Relaxed structures from a DFT study of these cases:
- W(CO)6 adsorbed on bare W(110)
- the reaction W(CO)6 → W(CO)5* + CO* on bare W(110)

They can include metastable forms and reference structures, such as a clean host or a free molecule. Learned potentials proposed many of the starting structures, and made any amorphous part.

A slab (C6O6W65), relaxed in r2SCAN+rVV10 with the first 32 atoms held:
77
Lattice="10.9511 0 0 -3.6504 10.3248 0 0 0 27.5" pbc="T T F"
W 0.913 1.291 6
W 3.65 1.291 6
W 6.388 1.291 6
W 9.126 1.291 6
W 0 3.872 6
W 2.738 3.872 6
W 5.476 3.872 6
W 8.213 3.872 6
W -0.913 6.453 6
W 1.825 6.453 6
W 4.563 6.453 6
W 7.301 6.453 6
W -1.825 9.034 6
W 0.913 9.034 6
W 3.65 9.034 6
W 6.388 9.034 6
W 0 0 8.235
W 2.738 0 8.235
W 5.476 0 8.235
W 8.213 0 8.235
W -0.913 2.581 8.235
W 1.825 2.581 8.235
W 4.563 2.581 8.235
W 7.301 2.581 8.235
W -1.825 5.162 8.235
W 0.913 5.162 8.235
W 3.65 5.162 8.235
W 6.388 5.162 8.235
W -2.738 7.744 8.235
W 0 7.744 8.235
W 2.738 7.744 8.235
W 5.476 7.744 8.235
W 0.029 3.908 10.419
W 0.902 1.297 10.466
W 3.656 1.319 10.463
W 6.391 1.293 10.521
W 9.123 1.281 10.483
W 2.779 3.884 10.463
W 5.511 3.85 10.494
W 8.237 3.855 10.496
W 4.566 6.439 10.478
W 7.294 6.429 10.457
W -0.932 6.475 10.484
W 1.822 6.466 10.466
W -1.849 9.044 10.495
W 3.64 9.015 10.452
W 6.379 9.007 10.473
W 0.888 9.053 10.491
W 1.832 2.646 12.622
W -0.825 2.703 12.65
W 6.422 5.112 12.625
W -1.806 5.17 12.636
W 0.916 5.209 12.606
W 3.667 5.176 12.601
W 5.475 7.723 12.608
W 2.732 7.751 12.622
W 1.779 10.285 12.626
W 0.046 7.727 12.654
W 4.552 10.24 12.696
W -0.935 10.304 12.72
W 7.21 10.322 12.693
W 4.6 2.529 12.798
W 7.309 2.533 12.77
W 8.178 7.733 12.758
C 9.53 1.292 13.957
C -2.188 9.405 14.135
O 8.231 1.165 14.401
C 2.854 2.168 14.363
O -2.396 8.222 14.706
W 0.927 1.159 14.947
O 3.977 2.431 14.872
C 0.374 2.865 15.905
C 10.605 0.078 16.098
C 2.314 0.646 16.306
O 0.082 3.826 16.452
O 6.258 9.758 16.729
O 3.123 0.361 17.059

A slab (C6O6W65), relaxed in r2SCAN+rVV10 with the first 32 atoms held:
77
Lattice="10.9511 0 0 -3.6504 10.3248 0 0 0 27.5" pbc="T T F"
W 0.913 1.291 6
W 3.65 1.291 6
W 6.388 1.291 6
W 9.126 1.291 6
W 0 3.872 6
W 2.738 3.872 6
W 5.476 3.872 6
W 8.213 3.872 6
W -0.913 6.453 6
W 1.825 6.453 6
W 4.563 6.453 6
W 7.301 6.453 6
W -1.825 9.034 6
W 0.913 9.034 6
W 3.65 9.034 6
W 6.388 9.034 6
W 0 0 8.235
W 2.738 0 8.235
W 5.476 0 8.235
W 8.213 0 8.235
W -0.913 2.581 8.235
W 1.825 2.581 8.235
W 4.563 2.581 8.235
W 7.301 2.581 8.235
W -1.825 5.162 8.235
W 0.913 5.162 8.235
W 3.65 5.162 8.235
W 6.388 5.162 8.235
W -2.738 7.744 8.235
W 0 7.744 8.235
W 2.738 7.744 8.235
W 5.476 7.744 8.235
W 8.175 3.844 10.429
W 0.93 9.06 10.449
W 0.913 1.294 10.471
W 3.642 1.3 10.473
W 6.385 1.27 10.463
W 9.11 1.286 10.492
W 5.471 3.844 10.464
W -0.011 3.885 10.49
W 2.713 3.884 10.482
W 4.571 6.428 10.457
W -0.904 6.47 10.474
W 1.813 6.466 10.508
W 7.3 6.455 10.496
W 3.684 9.009 10.5
W 6.409 9.024 10.502
W -1.812 9.05 10.469
W 2.735 0.01 12.625
W 5.49 0.003 12.609
W -0.875 2.59 12.594
W 1.803 2.622 12.637
W 4.527 2.577 12.603
W 9.093 5.071 12.626
W 3.634 5.19 12.62
W 2.8 7.755 12.619
W 8.175 0.072 12.662
W 6.319 5.138 12.666
W -2.645 7.793 12.725
W 0.015 7.816 12.67
W -3.61 10.312 12.697
W 7.263 2.594 12.753
W 0.927 5.197 12.761
W 5.547 7.732 12.798
C -1.233 6.531 13.979
C 5.808 9.171 14.09
C 7.529 4.197 14.263
O 0.096 6.565 14.366
O 5.987 10.304 14.606
O 7.547 3.009 14.774
W 7.68 6.22 14.878
C 5.891 6.072 15.845
C 7.957 8.024 15.829
C 8.723 5.338 16.366
O 4.903 5.977 16.416
O -2.821 8.982 16.428
O -1.617 4.793 17.16

A slab (C6O6W65), relaxed in r2SCAN+rVV10 with the first 32 atoms held:
77
Lattice="10.9511 0 0 -3.6504 10.3248 0 0 0 27.5" pbc="T T F"
W 0.913 1.291 6
W 3.65 1.291 6
W 6.388 1.291 6
W 9.126 1.291 6
W 0 3.872 6
W 2.738 3.872 6
W 5.476 3.872 6
W 8.213 3.872 6
W -0.913 6.453 6
W 1.825 6.453 6
W 4.563 6.453 6
W 7.301 6.453 6
W -1.825 9.034 6
W 0.913 9.034 6
W 3.65 9.034 6
W 6.388 9.034 6
W 0 0 8.235
W 2.738 0 8.235
W 5.476 0 8.235
W 8.213 0 8.235
W -0.913 2.581 8.235
W 1.825 2.581 8.235
W 4.563 2.581 8.235
W 7.301 2.581 8.235
W -1.825 5.162 8.235
W 0.913 5.162 8.235
W 3.65 5.162 8.235
W 6.388 5.162 8.235
W -2.738 7.744 8.235
W 0 7.744 8.235
W 2.738 7.744 8.235
W 5.476 7.744 8.235
W 2.73 3.838 10.443
W 6.406 9.047 10.446
W 0.901 1.282 10.458
W 3.637 1.293 10.491
W 6.37 1.293 10.466
W 9.114 1.299 10.469
W 0.001 3.856 10.474
W 5.479 3.875 10.517
W 8.193 3.894 10.482
W 1.829 6.448 10.485
W -0.911 6.453 10.478
W 4.575 6.454 10.487
W 7.295 6.472 10.471
W -1.81 9.032 10.48
W 0.929 9.025 10.479
W 3.66 9.025 10.491
W 5.501 0.001 12.623
W 8.22 0.022 12.602
W 10.949 0 12.597
W -0.893 2.591 12.621
W 3.541 5.136 12.641
W -1.834 5.189 12.62
W 0.876 5.19 12.62
W 0.044 7.742 12.646
W 8.196 7.749 12.629
W -0.892 10.297 12.614
W 7.375 2.548 12.688
W 1.787 2.568 12.72
W 4.581 2.563 12.747
W 2.742 7.773 12.749
W 5.532 7.774 12.655
W 6.385 5.186 12.821
C 4.588 6.289 14.028
C 3.278 3.145 14.337
C 6.591 3.685 14.403
O 4.262 7.584 14.354
O 2.154 2.689 14.762
O 7.447 2.826 14.785
W 4.76 4.466 15.163
C 3.057 4.918 16.208
C 5.687 5.834 16.369
C 5.122 2.942 16.48
O 2.085 5.117 16.769
O 6.178 6.638 17.009
O 5.354 2.081 17.188

A slab (C6O6W65), relaxed in r2SCAN+rVV10 with the first 32 atoms held:
77
Lattice="10.9511 0 0 -3.6504 10.3248 0 0 0 27.5" pbc="T T F"
W 0.913 1.291 6
W 3.65 1.291 6
W 6.388 1.291 6
W 9.126 1.291 6
W 0 3.872 6
W 2.738 3.872 6
W 5.476 3.872 6
W 8.213 3.872 6
W -0.913 6.453 6
W 1.825 6.453 6
W 4.563 6.453 6
W 7.301 6.453 6
W -1.825 9.034 6
W 0.913 9.034 6
W 3.65 9.034 6
W 6.388 9.034 6
W 0 0 8.235
W 2.738 0 8.235
W 5.476 0 8.235
W 8.213 0 8.235
W -0.913 2.581 8.235
W 1.825 2.581 8.235
W 4.563 2.581 8.235
W 7.301 2.581 8.235
W -1.825 5.162 8.235
W 0.913 5.162 8.235
W 3.65 5.162 8.235
W 6.388 5.162 8.235
W -2.738 7.744 8.235
W 0 7.744 8.235
W 2.738 7.744 8.235
W 5.476 7.744 8.235
W -0.902 6.478 10.441
W 0.892 9.015 10.442
W 0.893 1.299 10.489
W 3.648 1.278 10.476
W 6.362 1.267 10.452
W 9.128 1.289 10.495
W 2.759 3.846 10.476
W 0 3.883 10.485
W 5.48 3.869 10.539
W 8.227 3.904 10.452
W 1.845 6.439 10.472
W 4.594 6.442 10.476
W 7.312 6.459 10.475
W -1.844 9.048 10.479
W 3.64 9.03 10.485
W 6.374 9.05 10.489
W 2.737 0.012 12.623
W 7.363 2.538 12.588
W 1.831 2.593 12.621
W -1.803 5.227 12.634
W 0.935 5.171 12.604
W -0.001 7.745 12.587
W 2.737 7.72 12.604
W 5.467 7.734 12.621
W 8.202 7.74 12.623
W 1.772 10.283 12.634
W 10.89 0.044 12.657
W -0.867 2.607 12.74
W 3.614 5.188 12.703
W 4.554 10.274 12.739
W 4.562 2.528 12.82
W 6.438 5.182 12.819
C 6.215 1.437 14.041
C 8.025 3.981 14.039
C 4.737 4.402 14.33
O 6.643 0.165 14.351
O 9.365 4.007 14.353
O 3.758 5.09 14.799
W 6.323 3.276 15.122
C 7.736 2.258 16.242
C 4.888 2.504 16.378
C 6.616 4.879 16.377
O 8.504 1.705 16.874
O 4.084 2.067 17.057
O 6.796 5.774 17.059

A slab (C6O6W65), relaxed in r2SCAN+rVV10 with the first 32 atoms held:
77
Lattice="10.9511 0 0 -3.6504 10.3248 0 0 0 27.5" pbc="T T F"
W 0.913 1.291 6
W 3.65 1.291 6
W 6.388 1.291 6
W 9.126 1.291 6
W 0 3.872 6
W 2.738 3.872 6
W 5.476 3.872 6
W 8.213 3.872 6
W -0.913 6.453 6
W 1.825 6.453 6
W 4.563 6.453 6
W 7.301 6.453 6
W -1.825 9.034 6
W 0.913 9.034 6
W 3.65 9.034 6
W 6.388 9.034 6
W 0 0 8.235
W 2.738 0 8.235
W 5.476 0 8.235
W 8.213 0 8.235
W -0.913 2.581 8.235
W 1.825 2.581 8.235
W 4.563 2.581 8.235
W 7.301 2.581 8.235
W -1.825 5.162 8.235
W 0.913 5.162 8.235
W 3.65 5.162 8.235
W 6.388 5.162 8.235
W -2.738 7.744 8.235
W 0 7.744 8.235
W 2.738 7.744 8.235
W 5.476 7.744 8.235
W 8.177 3.835 10.442
W 4.539 6.414 10.427
W 0.926 1.31 10.457
W 3.657 1.303 10.476
W 6.413 1.26 10.492
W 9.126 1.277 10.516
W 5.469 3.831 10.465
W -0.025 3.891 10.492
W 2.707 3.882 10.479
W -0.92 6.471 10.483
W 1.8 6.462 10.496
W 7.297 6.459 10.472
W 3.683 9.016 10.498
W 6.408 9.034 10.489
W -1.807 9.06 10.468
W 0.933 9.058 10.453
W 2.761 0.021 12.615
W -0.89 2.619 12.62
W 1.796 2.619 12.626
W 4.539 2.575 12.602
W 6.309 5.132 12.631
W 9.061 5.096 12.638
W 3.588 5.171 12.613
W 2.783 7.748 12.629
W 1.875 10.316 12.619
W 0.079 0.023 12.705
W 5.439 7.626 12.661
W -2.672 7.825 12.738
W 0.015 7.828 12.671
W 8.266 0.011 12.769
W 7.348 2.534 12.79
W 0.902 5.202 12.768
C -1.289 6.528 13.979
C 6.601 8.61 13.987
C 7.176 4.315 14.337
O 0.029 6.61 14.383
O 6.259 9.879 14.417
O 7.255 3.153 14.839
W 7.572 6.423 14.95
C 5.823 6.332 15.976
C -2.76 7.951 16.14
C 8.591 5.237 16.203
O 4.848 6.258 16.569
O -2.385 8.805 16.796
O 9.175 4.54 16.895

A slab (C6O6W65), relaxed in r2SCAN+rVV10 with the first 32 atoms held:
77
Lattice="10.9511 0 0 -3.6504 10.3248 0 0 0 27.5" pbc="T T F"
W 0.913 1.291 6
W 3.65 1.291 6
W 6.388 1.291 6
W 9.126 1.291 6
W 0 3.872 6
W 2.738 3.872 6
W 5.476 3.872 6
W 8.213 3.872 6
W -0.913 6.453 6
W 1.825 6.453 6
W 4.563 6.453 6
W 7.301 6.453 6
W -1.825 9.034 6
W 0.913 9.034 6
W 3.65 9.034 6
W 6.388 9.034 6
W 0 0 8.235
W 2.738 0 8.235
W 5.476 0 8.235
W 8.213 0 8.235
W -0.913 2.581 8.235
W 1.825 2.581 8.235
W 4.563 2.581 8.235
W 7.301 2.581 8.235
W -1.825 5.162 8.235
W 0.913 5.162 8.235
W 3.65 5.162 8.235
W 6.388 5.162 8.235
W -2.738 7.744 8.235
W 0 7.744 8.235
W 2.738 7.744 8.235
W 5.476 7.744 8.235
W 2.775 3.899 10.429
W 6.371 9.009 10.449
W 0.904 1.273 10.474
W 3.652 1.289 10.497
W 6.38 1.316 10.457
W 9.138 1.277 10.508
W 0.011 3.858 10.49
W 5.481 3.899 10.464
W 8.238 3.86 10.482
W -0.913 6.45 10.471
W 7.31 6.443 10.473
W 1.842 6.457 10.492
W 4.566 6.474 10.463
W -1.838 9.019 10.469
W 0.892 9.044 10.502
W 3.617 9.059 10.499
W 7.317 2.553 12.62
W 1.858 2.672 12.627
W -1.803 5.122 12.637
W 0.874 5.154 12.593
W 6.424 5.167 12.604
W -2.735 7.734 12.625
W 5.462 7.74 12.609
W 4.501 10.313 12.618
W 4.632 2.606 12.665
W 2.778 7.671 12.662
W -0.041 7.756 12.697
W -1.005 10.274 12.726
W 7.286 10.255 12.671
W 5.404 0.012 12.798
W 10.025 2.547 12.762
W 3.688 5.149 12.753
C 1.232 1.211 13.981
C 1.494 8.897 14.088
C 3.417 3.547 14.261
O -0.098 1.18 14.367
O 1.316 7.763 14.603
O 3.402 4.735 14.773
W 3.273 1.523 14.877
C 5.072 1.68 15.827
C -0.645 10.044 15.831
O 6.068 1.781 16.383
C 2.241 2.404 16.373
O -0.811 9.085 16.43
O 1.636 2.949 17.172

A slab (C6O6W65), relaxed in r2SCAN+rVV10 with the first 32 atoms held:
77
Lattice="10.9511 0 0 -3.6504 10.3248 0 0 0 27.5" pbc="T T F"
W 0.913 1.291 6
W 3.65 1.291 6
W 6.388 1.291 6
W 9.126 1.291 6
W 0 3.872 6
W 2.738 3.872 6
W 5.476 3.872 6
W 8.213 3.872 6
W -0.913 6.453 6
W 1.825 6.453 6
W 4.563 6.453 6
W 7.301 6.453 6
W -1.825 9.034 6
W 0.913 9.034 6
W 3.65 9.034 6
W 6.388 9.034 6
W 0 0 8.235
W 2.738 0 8.235
W 5.476 0 8.235
W 8.213 0 8.235
W -0.913 2.581 8.235
W 1.825 2.581 8.235
W 4.563 2.581 8.235
W 7.301 2.581 8.235
W -1.825 5.162 8.235
W 0.913 5.162 8.235
W 3.65 5.162 8.235
W 6.388 5.162 8.235
W -2.738 7.744 8.235
W 0 7.744 8.235
W 2.738 7.744 8.235
W 5.476 7.744 8.235
W 8.175 3.833 10.443
W 0.931 9.058 10.436
W 0.912 1.307 10.461
W 3.642 1.307 10.473
W 6.383 1.276 10.455
W 9.126 1.277 10.509
W 5.466 3.84 10.465
W -0.017 3.881 10.501
W 2.712 3.89 10.479
W 4.568 6.438 10.461
W 7.302 6.444 10.486
W -0.895 6.465 10.468
W 1.807 6.466 10.501
W 3.684 9.015 10.492
W 6.421 9.026 10.507
W -1.808 9.071 10.459
W 2.761 0.031 12.599
W 5.476 0.016 12.59
W 8.181 0.04 12.627
W -0.876 2.519 12.633
W 1.783 2.608 12.64
W 4.519 2.583 12.608
W 6.286 5.144 12.63
W 3.62 5.167 12.61
W -2.591 7.774 12.648
W 2.777 7.766 12.619
W 9.053 5.004 12.66
W 0.904 5.176 12.74
W 0.047 7.833 12.668
W 7.265 2.579 12.807
W 5.518 7.743 12.851
W -3.614 10.286 12.855
C -1.299 6.542 13.941
C 7.591 4.287 14.294
O 0.035 6.546 14.319
C 4.4 8.529 14.326
C 7.075 8.464 14.283
W 7.619 6.344 14.722
O 7.427 3.083 14.783
O 7.124 9.682 14.791
O 3.963 8.927 15.346
C 5.969 6.246 15.941
C 8.616 6.154 16.493
O 5.085 6.183 16.659
O -1.751 6.045 17.467
